Relaxed structures from a DFT study of an adlayer of CH on Al-terminated Al3Ti(110)

They can include metastable forms and reference structures, such as a clean host or a free molecule. Learned potentials proposed many of the starting structures, and made any amorphous part.

A slab (Al66CHTi18), relaxed in rev-vdW-DF2 with the first 48 atoms held:
86
Lattice="10.842 0 0 -2.7105 12.9145 0 0 0 22.5" pbc="T T F"
Al 1.355 2.152 6
Al 4.066 2.152 6
Al 6.776 2.152 6
Al 9.487 2.152 6
Al -1.355 6.457 6
Al 1.355 6.457 6
Al 4.066 6.457 6
Al 6.776 6.457 6
Al -1.355 10.762 6
Al 1.355 10.762 6
Al 4.066 10.762 6
Al 6.776 10.762 6
Al 0 0 7.355
Ti 2.711 0 7.355
Al 5.421 0 7.355
Ti 8.132 0 7.355
Ti 0 4.305 7.355
Al 2.71 4.305 7.355
Ti 5.421 4.305 7.355
Al 8.132 4.305 7.355
Al 0 8.61 7.355
Ti 2.711 8.61 7.355
Al 5.421 8.61 7.355
Ti 8.131 8.61 7.355
Al 1.355 2.152 8.71
Al 4.066 2.152 8.71
Al 6.776 2.152 8.71
Al 9.487 2.152 8.71
Al -1.355 6.457 8.71
Al 1.355 6.457 8.71
Al 4.066 6.457 8.71
Al 6.776 6.457 8.71
Al -1.355 10.762 8.71
Al 1.355 10.762 8.71
Al 4.066 10.762 8.71
Al 6.776 10.762 8.71
Ti 0 0 10.066
Al 2.711 0 10.066
Ti 5.421 0 10.066
Al 8.132 0 10.066
Al 0 4.305 10.066
Ti 2.71 4.305 10.066
Al 5.421 4.305 10.066
Ti 8.132 4.305 10.066
Ti 0 8.61 10.066
Al 2.711 8.61 10.066
Ti 5.421 8.61 10.066
Al 8.131 8.61 10.066
Al 6.776 2.149 11.407
Al 9.488 2.15 11.405
Al 1.354 2.154 11.406
Al 4.063 2.152 11.408
Al 1.355 6.441 11.405
Al 4.066 6.44 11.405
Al -1.352 6.464 11.414
Al 6.772 6.464 11.415
Al -1.359 10.762 11.397
Al 1.353 10.764 11.44
Al 4.067 10.763 11.44
Al 6.78 10.762 11.396
Ti -0.005 4.294 12.782
Ti 5.421 4.287 12.793
Ti 8.13 8.601 12.772
Ti -0.005 12.904 12.779
Ti 5.422 12.905 12.779
Al 5.419 0.035 12.882
Al -0.033 8.567 12.889
Al 5.451 8.566 12.891
Al 2.706 4.285 12.962
Al 8.131 4.277 12.974
Ti 2.708 8.688 12.967
Al 8.13 12.911 12.952
Al -1.393 10.736 14.046
Al 6.809 10.736 14.046
Al 1.347 2.144 14.063
Al 4.053 2.142 14.07
Al 6.784 2.137 14.068
Al 9.49 2.14 14.064
Al 1.343 6.418 14.061
Al 4.075 6.418 14.062
Al 6.777 6.427 14.073
Al 9.48 6.426 14.072
Al 1.241 10.968 14.194
Al 4.175 10.969 14.196
C 2.709 9.771 14.733
H 2.709 9.335 15.743

A slab (Al66CHTi18), relaxed in rev-vdW-DF2 with the first 48 atoms held:
86
Lattice="10.842 0 0 -2.7105 12.9145 0 0 0 22.5" pbc="T T F"
Al 1.355 2.152 6
Al 4.066 2.152 6
Al 6.776 2.152 6
Al 9.487 2.152 6
Al -1.355 6.457 6
Al 1.355 6.457 6
Al 4.066 6.457 6
Al 6.776 6.457 6
Al -1.355 10.762 6
Al 1.355 10.762 6
Al 4.066 10.762 6
Al 6.776 10.762 6
Al 0 0 7.355
Ti 2.711 0 7.355
Al 5.421 0 7.355
Ti 8.132 0 7.355
Ti 0 4.305 7.355
Al 2.71 4.305 7.355
Ti 5.421 4.305 7.355
Al 8.132 4.305 7.355
Al 0 8.61 7.355
Ti 2.711 8.61 7.355
Al 5.421 8.61 7.355
Ti 8.131 8.61 7.355
Al 1.355 2.152 8.71
Al 4.066 2.152 8.71
Al 6.776 2.152 8.71
Al 9.487 2.152 8.71
Al -1.355 6.457 8.71
Al 1.355 6.457 8.71
Al 4.066 6.457 8.71
Al 6.776 6.457 8.71
Al -1.355 10.762 8.71
Al 1.355 10.762 8.71
Al 4.066 10.762 8.71
Al 6.776 10.762 8.71
Ti 0 0 10.066
Al 2.711 0 10.066
Ti 5.421 0 10.066
Al 8.132 0 10.066
Al 0 4.305 10.066
Ti 2.71 4.305 10.066
Al 5.421 4.305 10.066
Ti 8.132 4.305 10.066
Ti 0 8.61 10.066
Al 2.711 8.61 10.066
Ti 5.421 8.61 10.066
Al 8.131 8.61 10.066
Al 1.349 2.152 11.412
Al 4.056 2.154 11.4
Al 6.784 2.172 11.396
Al 9.49 2.159 11.395
Al 4.057 6.449 11.409
Al 1.353 6.466 11.412
Al 6.765 6.457 11.408
Al 9.481 6.457 11.409
Al 4.073 10.742 11.395
Al -1.365 10.763 11.411
Al 1.347 10.763 11.4
Al 6.779 10.752 11.392
Ti 2.647 0 12.77
Al 5.268 0.001 12.787
Ti 0.003 4.32 12.774
Ti 5.418 4.275 12.801
Ti 2.711 8.642 12.799
Ti 8.133 8.592 12.773
Ti 5.348 12.913 12.854
Al 10.81 0.003 12.986
Al 2.707 4.324 12.965
Al 8.143 4.329 12.958
Al -0.002 8.591 12.962
Al 5.433 8.58 12.958
Al 9.515 2.227 14.039
Al 6.806 10.688 14.035
Al 6.775 2.142 14.098
Al 1.342 2.158 14.06
Al 4.016 2.174 14.053
Al 6.782 6.437 14.067
Al -1.347 6.459 14.069
Al 1.364 6.464 14.068
Al 4.071 6.465 14.068
Al 1.306 10.739 14.055
Al -1.369 10.759 14.057
Al 4.068 10.77 14.095
C 3.956 12.912 14.323
H 3.469 12.911 15.312

A slab (Al66C3H3Ti18), relaxed in rev-vdW-DF2 with the first 48 atoms held:
90
Lattice="10.842 0 0 -2.7105 12.9145 0 0 0 22.5" pbc="T T F"
Al 1.355 2.152 6
Al 4.066 2.152 6
Al 6.776 2.152 6
Al 9.487 2.152 6
Al -1.355 6.457 6
Al 1.355 6.457 6
Al 4.066 6.457 6
Al 6.776 6.457 6
Al -1.355 10.762 6
Al 1.355 10.762 6
Al 4.066 10.762 6
Al 6.776 10.762 6
Al 0 0 7.355
Ti 2.711 0 7.355
Al 5.421 0 7.355
Ti 8.132 0 7.355
Ti 0 4.305 7.355
Al 2.71 4.305 7.355
Ti 5.421 4.305 7.355
Al 8.132 4.305 7.355
Al 0 8.61 7.355
Ti 2.711 8.61 7.355
Al 5.421 8.61 7.355
Ti 8.131 8.61 7.355
Al 1.355 2.152 8.71
Al 4.066 2.152 8.71
Al 6.776 2.152 8.71
Al 9.487 2.152 8.71
Al -1.355 6.457 8.71
Al 1.355 6.457 8.71
Al 4.066 6.457 8.71
Al 6.776 6.457 8.71
Al -1.355 10.762 8.71
Al 1.355 10.762 8.71
Al 4.066 10.762 8.71
Al 6.776 10.762 8.71
Ti 0 0 10.066
Al 2.711 0 10.066
Ti 5.421 0 10.066
Al 8.132 0 10.066
Al 0 4.305 10.066
Ti 2.71 4.305 10.066
Al 5.421 4.305 10.066
Ti 8.132 4.305 10.066
Ti 0 8.61 10.066
Al 2.711 8.61 10.066
Ti 5.421 8.61 10.066
Al 8.131 8.61 10.066
Al 1.353 2.138 11.395
Al 9.491 2.139 11.393
Al 4.057 2.153 11.448
Al 6.783 2.153 11.446
Al 1.361 6.437 11.45
Al 4.068 6.456 11.399
Al 6.774 6.48 11.399
Al -1.358 10.761 11.394
Al 1.357 10.763 11.441
Al 4.071 10.762 11.442
Al 6.781 10.764 11.391
Al 9.485 6.46 11.456
Ti 8.134 8.604 12.77
Ti -0.004 12.899 12.777
Al 2.713 12.905 12.821
Ti 5.429 12.908 12.77
Al 2.709 4.291 12.853
Al 8.134 4.291 12.858
Al -0.021 8.612 12.856
Al 5.457 8.577 12.879
Al -2.71 12.908 12.939
Ti 5.422 4.2 12.972
Ti 0.001 4.384 12.953
Ti 2.715 8.702 12.979
Al 9.526 2.151 14.049
Al -1.397 10.744 14.05
Al 6.816 10.737 14.045
Al 1.324 2.147 14.05
Al 4.103 6.429 14.059
Al 6.75 6.43 14.059
Al 3.934 1.937 14.216
Al 6.913 1.924 14.217
Al 1.47 6.586 14.192
Al 9.363 6.638 14.22
Al 1.245 10.979 14.206
Al 4.196 10.984 14.209
C 5.429 3.065 14.759
C -0.023 5.46 14.764
C 2.723 9.805 14.756
H 5.437 3.546 15.747
H -0.029 5.013 15.768
H 2.724 9.372 15.765

A slab (Al66C3H3Ti18), relaxed in rev-vdW-DF2 with the first 48 atoms held:
90
Lattice="10.842 0 0 -2.7105 12.9145 0 0 0 22.5" pbc="T T F"
Al 1.355 2.152 6
Al 4.066 2.152 6
Al 6.776 2.152 6
Al 9.487 2.152 6
Al -1.355 6.457 6
Al 1.355 6.457 6
Al 4.066 6.457 6
Al 6.776 6.457 6
Al -1.355 10.762 6
Al 1.355 10.762 6
Al 4.066 10.762 6
Al 6.776 10.762 6
Al 0 0 7.355
Ti 2.711 0 7.355
Al 5.421 0 7.355
Ti 8.132 0 7.355
Ti 0 4.305 7.355
Al 2.71 4.305 7.355
Ti 5.421 4.305 7.355
Al 8.132 4.305 7.355
Al 0 8.61 7.355
Ti 2.711 8.61 7.355
Al 5.421 8.61 7.355
Ti 8.131 8.61 7.355
Al 1.355 2.152 8.71
Al 4.066 2.152 8.71
Al 6.776 2.152 8.71
Al 9.487 2.152 8.71
Al -1.355 6.457 8.71
Al 1.355 6.457 8.71
Al 4.066 6.457 8.71
Al 6.776 6.457 8.71
Al -1.355 10.762 8.71
Al 1.355 10.762 8.71
Al 4.066 10.762 8.71
Al 6.776 10.762 8.71
Ti 0 0 10.066
Al 2.711 0 10.066
Ti 5.421 0 10.066
Al 8.132 0 10.066
Al 0 4.305 10.066
Ti 2.71 4.305 10.066
Al 5.421 4.305 10.066
Ti 8.132 4.305 10.066
Ti 0 8.61 10.066
Al 2.711 8.61 10.066
Ti 5.421 8.61 10.066
Al 8.131 8.61 10.066
Al 4.07 2.146 11.385
Al 6.769 2.134 11.387
Al 9.499 2.142 11.444
Al 1.366 2.153 11.442
Al -1.349 6.459 11.401
Al 1.36 6.479 11.419
Al 4.061 6.465 11.412
Al 6.765 6.465 11.407
Al -1.354 10.757 11.448
Al 1.363 10.764 11.398
Al 4.071 10.765 11.395
Al 6.781 10.771 11.441
Al 8.276 4.333 12.71
Ti 8.124 0.022 12.791
Ti 2.713 8.626 12.766
Al -2.708 12.902 12.805
Ti 0.003 12.909 12.769
Al 2.784 4.319 12.921
Ti 5.495 4.308 12.851
Al 0.037 8.609 12.886
Al 5.38 8.631 12.889
Al 2.697 12.885 12.929
Ti 0.073 4.207 12.985
Ti 8.133 8.67 13.007
Al 4.086 2.099 14.032
Al 6.732 2.167 14.084
Al 6.771 6.4 14.127
Al -1.297 6.5 14.076
Al 1.392 6.467 14.076
Al 4.064 6.534 14.074
Al 1.388 10.744 14.06
Al 4.019 10.766 14.056
Al 1.476 1.931 14.193
Al 9.398 1.903 14.218
Al -1.238 10.982 14.21
Al 6.652 10.971 14.2
C 7.006 4.264 14.282
C -0.001 3.1 14.763
C 8.135 9.804 14.763
H 7.456 4.282 15.289
H 0.048 3.544 15.767
H 8.128 9.365 15.771

A slab (Al66C3H3Ti18), relaxed in rev-vdW-DF2 with the first 48 atoms held:
90
Lattice="10.842 0 0 -2.7105 12.9145 0 0 0 22.5" pbc="T T F"
Al 1.355 2.152 6
Al 4.066 2.152 6
Al 6.776 2.152 6
Al 9.487 2.152 6
Al -1.355 6.457 6
Al 1.355 6.457 6
Al 4.066 6.457 6
Al 6.776 6.457 6
Al -1.355 10.762 6
Al 1.355 10.762 6
Al 4.066 10.762 6
Al 6.776 10.762 6
Al 0 0 7.355
Ti 2.711 0 7.355
Al 5.421 0 7.355
Ti 8.132 0 7.355
Ti 0 4.305 7.355
Al 2.71 4.305 7.355
Ti 5.421 4.305 7.355
Al 8.132 4.305 7.355
Al 0 8.61 7.355
Ti 2.711 8.61 7.355
Al 5.421 8.61 7.355
Ti 8.131 8.61 7.355
Al 1.355 2.152 8.71
Al 4.066 2.152 8.71
Al 6.776 2.152 8.71
Al 9.487 2.152 8.71
Al -1.355 6.457 8.71
Al 1.355 6.457 8.71
Al 4.066 6.457 8.71
Al 6.776 6.457 8.71
Al -1.355 10.762 8.71
Al 1.355 10.762 8.71
Al 4.066 10.762 8.71
Al 6.776 10.762 8.71
Ti 0 0 10.066
Al 2.711 0 10.066
Ti 5.421 0 10.066
Al 8.132 0 10.066
Al 0 4.305 10.066
Ti 2.71 4.305 10.066
Al 5.421 4.305 10.066
Ti 8.132 4.305 10.066
Ti 0 8.61 10.066
Al 2.711 8.61 10.066
Ti 5.421 8.61 10.066
Al 8.131 8.61 10.066
Al 1.353 2.134 11.394
Al 9.487 2.135 11.394
Al 4.061 2.155 11.448
Al 6.781 2.154 11.447
Al 4.068 6.481 11.399
Al 6.775 6.457 11.398
Al -1.361 10.762 11.44
Al 1.354 10.762 11.392
Al 4.064 10.765 11.39
Al 6.775 10.761 11.444
Al 9.484 6.436 11.45
Al 1.357 6.459 11.458
Al 8.132 4.287 12.845
Ti 2.708 8.611 12.779
Ti -0.001 12.901 12.78
Ti 5.42 12.906 12.774
Al -0.002 0.023 12.871
Al 2.712 4.29 12.859
Al 0.019 8.611 12.852
Al 5.388 8.581 12.876
Al 2.713 12.872 12.889
Ti 5.421 4.207 12.96
Ti 0.002 4.376 12.963
Ti 8.128 8.692 12.97
Al 4.04 10.734 14.05
Al 1.331 2.147 14.053
Al 9.51 2.144 14.055
Al 4.092 6.428 14.059
Al 6.74 6.428 14.058
Al 1.386 10.741 14.053
Al 3.946 1.937 14.209
Al 6.893 1.95 14.204
Al 1.477 6.638 14.221
Al 9.376 6.592 14.195
Al -1.256 10.966 14.194
Al 6.662 10.967 14.199
C 5.415 3.101 14.756
C 0.02 5.458 14.769
C 8.123 9.771 14.753
H 5.408 3.556 15.756
H 0.029 5.011 15.772
H 8.126 9.368 15.775

A slab (Al66C3H3Ti18), relaxed in rev-vdW-DF2 with the first 48 atoms held:
90
Lattice="10.842 0 0 -2.7105 12.9145 0 0 0 22.5" pbc="T T F"
Al 1.355 2.152 6
Al 4.066 2.152 6
Al 6.776 2.152 6
Al 9.487 2.152 6
Al -1.355 6.457 6
Al 1.355 6.457 6
Al 4.066 6.457 6
Al 6.776 6.457 6
Al -1.355 10.762 6
Al 1.355 10.762 6
Al 4.066 10.762 6
Al 6.776 10.762 6
Al 0 0 7.355
Ti 2.711 0 7.355
Al 5.421 0 7.355
Ti 8.132 0 7.355
Ti 0 4.305 7.355
Al 2.71 4.305 7.355
Ti 5.421 4.305 7.355
Al 8.132 4.305 7.355
Al 0 8.61 7.355
Ti 2.711 8.61 7.355
Al 5.421 8.61 7.355
Ti 8.131 8.61 7.355
Al 1.355 2.152 8.71
Al 4.066 2.152 8.71
Al 6.776 2.152 8.71
Al 9.487 2.152 8.71
Al -1.355 6.457 8.71
Al 1.355 6.457 8.71
Al 4.066 6.457 8.71
Al 6.776 6.457 8.71
Al -1.355 10.762 8.71
Al 1.355 10.762 8.71
Al 4.066 10.762 8.71
Al 6.776 10.762 8.71
Ti 0 0 10.066
Al 2.711 0 10.066
Ti 5.421 0 10.066
Al 8.132 0 10.066
Al 0 4.305 10.066
Ti 2.71 4.305 10.066
Al 5.421 4.305 10.066
Ti 8.132 4.305 10.066
Ti 0 8.61 10.066
Al 2.711 8.61 10.066
Ti 5.421 8.61 10.066
Al 8.131 8.61 10.066
Al 1.358 2.137 11.397
Al 9.487 2.132 11.444
Al 4.061 2.157 11.403
Al 6.78 2.157 11.447
Al 1.355 6.437 11.443
Al 4.068 6.442 11.397
Al -1.351 6.462 11.447
Al 6.772 6.462 11.403
Al 4.066 10.742 11.443
Al 6.779 10.747 11.397
Al -1.36 10.767 11.403
Al 1.359 10.767 11.447
Ti 5.421 4.278 12.774
Al 8.109 4.279 12.843
Al -0.022 8.584 12.844
Ti 8.132 8.583 12.774
Ti 0 12.888 12.774
Al 2.688 12.889 12.843
Al 2.738 4.253 12.884
Al 5.448 8.558 12.885
Al -2.683 12.863 12.884
Ti 8.129 0.061 12.955
Ti -0.002 4.366 12.955
Ti 2.708 8.671 12.955
Al 1.39 2.089 14.055
Al 4.023 2.1 14.065
Al 4.101 6.395 14.054
Al 6.734 6.404 14.065
Al -1.398 10.71 14.065
Al 6.811 10.7 14.054
Al 6.665 2.324 14.208
Al 9.59 2.288 14.185
Al 1.458 6.59 14.183
Al 9.376 6.628 14.206
Al 1.244 10.935 14.208
Al 4.169 10.898 14.184
C 8.112 1.117 14.761
C -0.021 5.419 14.76
C 2.691 9.727 14.76
H 8.115 0.703 15.778
H -0.019 5.007 15.779
H 2.693 9.312 15.777

A slab (Al66C6H6Ti18), relaxed in rev-vdW-DF2 with the first 48 atoms held:
96
Lattice="10.842 0 0 -2.7105 12.9145 0 0 0 22.5" pbc="T T F"
Al 1.355 2.152 6
Al 4.066 2.152 6
Al 6.776 2.152 6
Al 9.487 2.152 6
Al -1.355 6.457 6
Al 1.355 6.457 6
Al 4.066 6.457 6
Al 6.776 6.457 6
Al -1.355 10.762 6
Al 1.355 10.762 6
Al 4.066 10.762 6
Al 6.776 10.762 6
Al 0 0 7.355
Ti 2.711 0 7.355
Al 5.421 0 7.355
Ti 8.132 0 7.355
Ti 0 4.305 7.355
Al 2.71 4.305 7.355
Ti 5.421 4.305 7.355
Al 8.132 4.305 7.355
Al 0 8.61 7.355
Ti 2.711 8.61 7.355
Al 5.421 8.61 7.355
Ti 8.131 8.61 7.355
Al 1.355 2.152 8.71
Al 4.066 2.152 8.71
Al 6.776 2.152 8.71
Al 9.487 2.152 8.71
Al -1.355 6.457 8.71
Al 1.355 6.457 8.71
Al 4.066 6.457 8.71
Al 6.776 6.457 8.71
Al -1.355 10.762 8.71
Al 1.355 10.762 8.71
Al 4.066 10.762 8.71
Al 6.776 10.762 8.71
Ti 0 0 10.066
Al 2.711 0 10.066
Ti 5.421 0 10.066
Al 8.132 0 10.066
Al 0 4.305 10.066
Ti 2.71 4.305 10.066
Al 5.421 4.305 10.066
Ti 8.132 4.305 10.066
Ti 0 8.61 10.066
Al 2.711 8.61 10.066
Ti 5.421 8.61 10.066
Al 8.131 8.61 10.066
Al 1.361 2.138 11.441
Al 4.059 2.137 11.441
Al 6.782 2.138 11.441
Al 9.48 2.138 11.441
Al -1.35 6.443 11.441
Al 1.349 6.442 11.441
Al 4.071 6.443 11.441
Al 6.77 6.442 11.441
Al -1.362 10.748 11.441
Al 1.361 10.748 11.441
Al 4.059 10.747 11.441
Al 6.782 10.748 11.441
Al 2.71 4.228 12.778
Al 8.131 4.228 12.778
Al -0.001 8.532 12.778
Al 5.42 8.533 12.778
Al 2.71 12.837 12.778
Al 8.131 12.838 12.779
Ti 2.709 0.039 12.949
Ti 8.13 0.04 12.949
Ti -0.001 4.345 12.949
Ti 5.42 4.344 12.949
Ti 2.709 8.649 12.95
Ti 8.13 8.65 12.95
Al 1.305 2.254 14.179
Al 4.114 2.256 14.18
Al 6.726 2.256 14.18
Al 9.535 2.254 14.179
Al 1.403 6.56 14.179
Al 4.016 6.56 14.179
Al 6.825 6.559 14.179
Al 9.436 6.559 14.179
Al -1.307 10.865 14.178
Al 1.305 10.865 14.179
Al 4.114 10.864 14.179
Al 6.726 10.864 14.178
C 2.711 1.035 14.799
C 8.129 1.035 14.799
C 0 5.339 14.799
C 5.42 5.339 14.8
C 2.709 9.644 14.799
C 8.131 9.643 14.799
H 2.709 0.659 15.829
H 8.128 0.658 15.829
H -0.002 4.963 15.829
H 5.418 4.965 15.83
H 2.708 9.27 15.83
H 8.129 9.269 15.83

A slab (Al66C6H6Ti18), relaxed in rev-vdW-DF2 with the first 48 atoms held:
96
Lattice="10.842 0 0 -2.7105 12.9145 0 0 0 22.5" pbc="T T F"
Al 1.355 2.152 6
Al 4.066 2.152 6
Al 6.776 2.152 6
Al 9.487 2.152 6
Al -1.355 6.457 6
Al 1.355 6.457 6
Al 4.066 6.457 6
Al 6.776 6.457 6
Al -1.355 10.762 6
Al 1.355 10.762 6
Al 4.066 10.762 6
Al 6.776 10.762 6
Al 0 0 7.355
Ti 2.711 0 7.355
Al 5.421 0 7.355
Ti 8.132 0 7.355
Ti 0 4.305 7.355
Al 2.71 4.305 7.355
Ti 5.421 4.305 7.355
Al 8.132 4.305 7.355
Al 0 8.61 7.355
Ti 2.711 8.61 7.355
Al 5.421 8.61 7.355
Ti 8.131 8.61 7.355
Al 1.355 2.152 8.71
Al 4.066 2.152 8.71
Al 6.776 2.152 8.71
Al 9.487 2.152 8.71
Al -1.355 6.457 8.71
Al 1.355 6.457 8.71
Al 4.066 6.457 8.71
Al 6.776 6.457 8.71
Al -1.355 10.762 8.71
Al 1.355 10.762 8.71
Al 4.066 10.762 8.71
Al 6.776 10.762 8.71
Ti 0 0 10.066
Al 2.711 0 10.066
Ti 5.421 0 10.066
Al 8.132 0 10.066
Al 0 4.305 10.066
Ti 2.71 4.305 10.066
Al 5.421 4.305 10.066
Ti 8.132 4.305 10.066
Ti 0 8.61 10.066
Al 2.711 8.61 10.066
Ti 5.421 8.61 10.066
Al 8.131 8.61 10.066
Al 1.363 2.164 11.428
Al 6.771 2.176 11.433
Al 9.483 2.166 11.367
Al 1.353 6.437 11.405
Al -1.354 6.464 11.449
Al 4.064 6.452 11.398
Al 4.066 10.733 11.437
Al -1.354 10.758 11.395
Al 6.772 10.757 11.391
Al 4.057 2.172 11.488
Al 6.776 6.472 11.452
Al 1.346 10.731 11.454
Al -2.614 12.87 12.676
Al 2.596 12.892 12.703
Ti -0.017 4.275 12.777
Al 8.136 4.347 12.828
Al 2.681 4.371 12.837
Al -0.008 8.568 12.844
Al 5.4 8.589 12.845
Ti 2.696 0.07 12.933
Ti 5.401 12.913 12.942
Ti 5.414 4.247 12.951
Ti 8.119 8.554 12.965
Ti 2.695 8.692 12.951
Al -1.378 10.678 14.047
Al 9.504 2.148 14.066
Al 1.363 6.458 14.078
Al 4.011 6.497 14.066
Al 6.81 10.803 14.119
Al 6.912 2.055 14.236
Al 4.042 2.196 14.227
Al 1.27 2.384 14.174
Al -1.249 6.269 14.218
Al 6.646 6.339 14.2
Al 1.198 10.852 14.197
C 6.519 0.02 14.308
C 9.754 0.038 14.266
Al 4.181 10.864 14.252
C 2.572 1.044 14.783
C 5.529 3.301 14.826
C 8.142 7.449 14.779
C 2.683 9.751 14.794
H 10.17 0.034 15.287
H 3.326 12.905 15.3
H 2.512 0.673 15.815
H 8.166 7.905 15.778
H 2.676 9.283 15.786
H 5.547 3.682 15.854

A slab (Al66C6H6Ti18), relaxed in rev-vdW-DF2 with the first 48 atoms held:
96
Lattice="10.842 0 0 -2.7105 12.9145 0 0 0 22.5" pbc="T T F"
Al 1.355 2.152 6
Al 4.066 2.152 6
Al 6.776 2.152 6
Al 9.487 2.152 6
Al -1.355 6.457 6
Al 1.355 6.457 6
Al 4.066 6.457 6
Al 6.776 6.457 6
Al -1.355 10.762 6
Al 1.355 10.762 6
Al 4.066 10.762 6
Al 6.776 10.762 6
Al 0 0 7.355
Ti 2.711 0 7.355
Al 5.421 0 7.355
Ti 8.132 0 7.355
Ti 0 4.305 7.355
Al 2.71 4.305 7.355
Ti 5.421 4.305 7.355
Al 8.132 4.305 7.355
Al 0 8.61 7.355
Ti 2.711 8.61 7.355
Al 5.421 8.61 7.355
Ti 8.131 8.61 7.355
Al 1.355 2.152 8.71
Al 4.066 2.152 8.71
Al 6.776 2.152 8.71
Al 9.487 2.152 8.71
Al -1.355 6.457 8.71
Al 1.355 6.457 8.71
Al 4.066 6.457 8.71
Al 6.776 6.457 8.71
Al -1.355 10.762 8.71
Al 1.355 10.762 8.71
Al 4.066 10.762 8.71
Al 6.776 10.762 8.71
Ti 0 0 10.066
Al 2.711 0 10.066
Ti 5.421 0 10.066
Al 8.132 0 10.066
Al 0 4.305 10.066
Ti 2.71 4.305 10.066
Al 5.421 4.305 10.066
Ti 8.132 4.305 10.066
Ti 0 8.61 10.066
Al 2.711 8.61 10.066
Ti 5.421 8.61 10.066
Al 8.131 8.61 10.066
Al 4.073 2.139 11.449
Al 6.78 2.15 11.396
Al 9.479 2.165 11.391
Al 1.346 6.441 11.441
Al 4.069 6.444 11.438
Al 6.775 6.449 11.439
Al -1.346 6.455 11.442
Al -1.348 10.735 11.436
Al 1.372 10.746 11.437
Al 6.773 10.74 11.441
Al 4.055 10.761 11.433
Al 1.373 2.142 11.456
Al -2.56 12.876 12.69
Al 2.713 4.23 12.786
Al 8.119 4.254 12.812
Al 5.421 8.531 12.767
Al -0.008 8.555 12.774
Al 2.785 12.893 12.847
Ti 5.497 12.886 12.846
Ti 2.707 8.638 12.92
Ti 2.796 0.046 12.955
Ti -0.002 4.325 12.969
Ti 5.418 4.364 12.952
Ti 8.132 8.696 12.983
Al 6.796 2.147 14.063
Al 9.445 2.11 14.099
Al 4.169 2.243 14.178
Al 1.29 2.307 14.227
Al 9.427 6.536 14.168
Al 1.403 6.58 14.173
Al 4.015 6.59 14.181
Al 6.826 6.57 14.181
Al -1.226 10.837 14.168
Al 4.132 10.838 14.155
Al 1.367 10.882 14.164
C 9.778 0.073 14.282
Al 6.699 10.927 14.274
C 2.693 1.08 14.794
C 0.021 5.355 14.803
C 5.406 5.36 14.792
C 2.732 9.61 14.775
C 8.142 9.737 14.822
H 10.214 0.04 15.295
H 2.763 0.687 15.817
H 0.025 4.981 15.834
H 5.402 4.962 15.814
H 2.738 9.252 15.812
H 8.166 9.329 15.841

A slab (Al66C6H6Ti18), relaxed in rev-vdW-DF2 with the first 48 atoms held:
96
Lattice="10.842 0 0 -2.7105 12.9145 0 0 0 22.5" pbc="T T F"
Al 1.355 2.152 6
Al 4.066 2.152 6
Al 6.776 2.152 6
Al 9.487 2.152 6
Al -1.355 6.457 6
Al 1.355 6.457 6
Al 4.066 6.457 6
Al 6.776 6.457 6
Al -1.355 10.762 6
Al 1.355 10.762 6
Al 4.066 10.762 6
Al 6.776 10.762 6
Al 0 0 7.355
Ti 2.711 0 7.355
Al 5.421 0 7.355
Ti 8.132 0 7.355
Ti 0 4.305 7.355
Al 2.71 4.305 7.355
Ti 5.421 4.305 7.355
Al 8.132 4.305 7.355
Al 0 8.61 7.355
Ti 2.711 8.61 7.355
Al 5.421 8.61 7.355
Ti 8.131 8.61 7.355
Al 1.355 2.152 8.71
Al 4.066 2.152 8.71
Al 6.776 2.152 8.71
Al 9.487 2.152 8.71
Al -1.355 6.457 8.71
Al 1.355 6.457 8.71
Al 4.066 6.457 8.71
Al 6.776 6.457 8.71
Al -1.355 10.762 8.71
Al 1.355 10.762 8.71
Al 4.066 10.762 8.71
Al 6.776 10.762 8.71
Ti 0 0 10.066
Al 2.711 0 10.066
Ti 5.421 0 10.066
Al 8.132 0 10.066
Al 0 4.305 10.066
Ti 2.71 4.305 10.066
Al 5.421 4.305 10.066
Ti 8.132 4.305 10.066
Ti 0 8.61 10.066
Al 2.711 8.61 10.066
Ti 5.421 8.61 10.066
Al 8.131 8.61 10.066
Al 6.771 2.128 11.44
Al 1.362 2.166 11.427
Al 4.068 2.165 11.382
Al -1.345 6.46 11.387
Al 4.071 6.466 11.448
Al 6.773 6.466 11.394
Al 1.357 10.776 11.444
Al 4.076 10.763 11.382
Al 6.792 10.753 11.44
Al 9.513 2.131 11.487
Al 1.37 6.478 11.456
Al -1.352 10.761 11.496
Al 8.292 4.32 12.691
Al 2.802 4.332 12.844
Al 0.01 8.636 12.811
Al 5.414 8.621 12.82
Al -2.705 12.912 12.786
Al 2.721 12.902 12.824
Ti 0.098 4.25 12.941
Ti 5.515 4.317 12.856
Ti 2.723 8.56 12.924
Ti 0.019 12.858 12.938
Ti 8.13 0.089 12.962
Ti 8.134 8.638 12.966
Al 4.078 2.115 14.035
Al -1.321 6.53 14.047
Al 4.061 10.773 14.032
Al 6.826 6.425 14.122
Al 1.477 1.997 14.15
Al 1.295 6.322 14.203
Al 4.202 6.415 14.182
Al 1.473 10.605 14.195
Al 6.656 10.899 14.18
Al 9.541 2.115 14.26
Al 6.614 2.288 14.271
C 7.065 4.324 14.282
Al -1.344 10.75 14.258
C 8.017 1.061 14.831
C 0.147 3.292 14.801
C 2.71 7.514 14.787
C 8.005 9.66 14.825
C 0.13 11.883 14.809
H 7.528 4.32 15.284
H 7.974 0.653 15.849
H 0.233 3.654 15.834
H 2.728 7.934 15.8
H 7.961 9.251 15.842
H 0.188 12.276 15.832
